Relaxed crystal structures

ZnSnSb2 (I-42d), relaxed in PBE:
{"group": "I-42d", "cell": {"a": 6.385, "c": 12.832}, "sites": [["Zn", "4a", 0, 0, 0], ["Sn", "4b", 0, 0, 0.5], ["Sb", "8d", 0.2238, 0.25, 0.125]]}

MgSnSb2 (I-42d), relaxed in PBE:
{"group": "I-42d", "cell": {"a": 6.621, "c": 13.06}, "sites": [["Mg", "4a", 0, 0, 0], ["Sn", "4b", 0, 0, 0.5], ["Sb", "8d", 0.2477, 0.25, 0.125]]}

Cs2MgSn2Sb4 (Ibam), relaxed in PBE:
{"group": "Ibam", "cell": {"a": 7.128, "b": 13.061, "c": 16.22}, "sites": [["Cs", "8j", 0.2302, 0.1228, 0], ["Mg", "4b", 0.5, 0, 0.25], ["Sn", "8g", 0, 0.2288, 0.25], ["Sb", "16k", 0.2213, 0.3644, 0.1464]]}

Cs2Mg3SnSb4 (P42/mcm), relaxed in PBE:
{"group": "P4_2/mcm", "cell": {"a": 6.653, "c": 16.433}, "sites": [["Cs", "4j", 0.2441, 0.2441, 0.5], ["Sn", "2b", 0, 0, 0.25], ["Mg", "2d", 0.5, 0.5, 0.25], ["Mg", "4e", 0, 0.5, 0.25], ["Sb", "8o", 0.247, 0.247, 0.144]]}

Cs2Ca3SnSb4 (P42/mcm), relaxed in PBE:
{"group": "P4_2/mcm", "cell": {"a": 7.296, "c": 16.248}, "sites": [["Cs", "4j", 0.2254, 0.2254, 0.5], ["Sn", "2b", 0, 0, 0.25], ["Ca", "2d", 0.5, 0.5, 0.25], ["Ca", "4e", 0, 0.5, 0.25], ["Sb", "8o", 0.2327, 0.2327, 0.1444]]}

K2Mg4SnSb2 (I4/mmm), relaxed in PBE:
{"group": "I4/mmm", "cell": {"a": 4.834, "c": 23.468}, "sites": [["Sn", "2a", 0, 0, 0], ["Mg", "8g", 0, 0.5, 0.072], ["Sb", "4e", 0, 0, 0.3564], ["K", "4e", 0, 0, 0.1966]]}
